Relaxed structures from a DFT study of Re on W's site beside an adatom of H in free-standing monolayer 2H-WSe2

They can include metastable forms and reference structures, such as a clean host or a free molecule. Learned potentials proposed many of the starting structures, and made any amorphous part.

A slab (HReSe72W35, charge -2), relaxed in rev-vdW-DF2:
109
Lattice="19.8263 0 0 -9.9132 17.1701 0 0 0 19" pbc="T T F"
Se -8.134 16.121 7.102
Se -0.046 1.896 7.339
Se 3.297 1.897 7.303
Se 6.614 1.91 7.309
Se 9.913 1.911 7.331
Se -1.656 4.765 7.322
Se 1.641 4.751 7.326
Se 4.944 4.77 7.326
Se 8.257 4.784 7.335
Se 11.561 4.781 7.34
Se 0.002 7.618 7.347
Se 3.305 7.631 7.342
Se 6.608 7.648 7.346
Se 13.212 7.646 7.348
Se 9.908 7.654 7.347
Se -4.946 10.484 7.335
Se -1.639 10.482 7.338
Se 1.666 10.49 7.341
Se 11.556 10.517 7.346
Se -6.597 13.338 7.333
Se -3.281 13.339 7.312
Se 0.02 13.347 7.335
Se -4.919 16.214 7.303
Se -1.625 16.204 7.307
Se 1.66 16.214 7.334
Se 13.204 1.911 7.35
Se 16.477 1.904 7.376
Se 14.858 4.774 7.357
Se -3.305 7.618 7.351
Se 4.968 10.513 7.356
Se 8.268 10.529 7.366
Se 3.329 13.367 7.365
Se 6.638 13.409 7.392
Se 9.886 13.409 7.383
Se 4.969 16.225 7.367
Se 8.342 16.322 7.537
Re -9.515 17.138 8.903
W -6.66 17.094 8.945
W 6.652 0 8.986
W 1.616 2.841 8.992
W 4.961 2.85 8.988
W 8.252 2.863 9.002
W 11.549 2.872 9.019
W 14.838 2.874 9.045
W 18.085 2.898 9.034
W -3.288 5.708 9.032
W -0.003 5.7 9.02
W 3.292 5.711 9.013
W 6.594 5.726 9.012
W 9.912 5.736 9.019
W 13.201 5.74 9.027
W -4.955 8.589 9.025
W -1.65 8.579 9.022
W 1.655 8.583 9.022
W 4.954 8.593 9.025
W 8.258 8.604 9.03
W 11.561 8.606 9.027
W -6.595 11.433 9.018
W -3.293 11.446 9.011
W 0.013 11.439 9.018
W 3.304 11.448 9.033
W 6.611 11.47 9.043
W 9.928 11.476 9.043
W -4.924 14.303 8.983
W -1.643 14.305 9.001
W 1.653 14.315 9.024
W -8.223 14.401 8.985
W -0.001 17.162 9.007
W 3.288 17.158 9.031
W 16.433 0.043 9.11
W 4.96 14.332 9.067
W 8.249 14.36 9.114
Se -0.058 1.81 10.631
Se 3.297 1.873 10.65
Se -4.953 16.228 10.637
Se 6.601 1.9 10.673
Se 9.895 1.907 10.686
Se 13.18 1.912 10.712
Se 1.644 4.719 10.693
Se 4.942 4.746 10.683
Se -1.641 4.769 10.735
Se 8.25 4.77 10.686
Se 11.552 4.778 10.703
Se 14.851 4.791 10.713
Se -3.301 7.626 10.703
Se 0.004 7.616 10.696
Se 3.3 7.617 10.699
Se 6.603 7.631 10.699
Se 9.909 7.644 10.704
Se 13.213 7.647 10.705
Se -4.94 10.498 10.703
Se -1.645 10.491 10.696
Se 1.652 10.485 10.707
Se 4.955 10.495 10.713
Se 8.27 10.514 10.716
Se 11.577 10.512 10.714
Se -6.589 13.374 10.66
Se -3.295 13.359 10.683
Se -0.002 13.353 10.693
Se 3.294 13.355 10.717
Se 9.963 13.406 10.719
Se -1.647 16.208 10.688
Se 1.63 16.217 10.708
Se 16.474 1.959 10.752
Se 6.604 13.363 10.752
Se -8.2 16.202 10.77
Se 4.891 16.224 10.766
Se 8.188 16.241 10.903
H 7.112 15.624 11.898
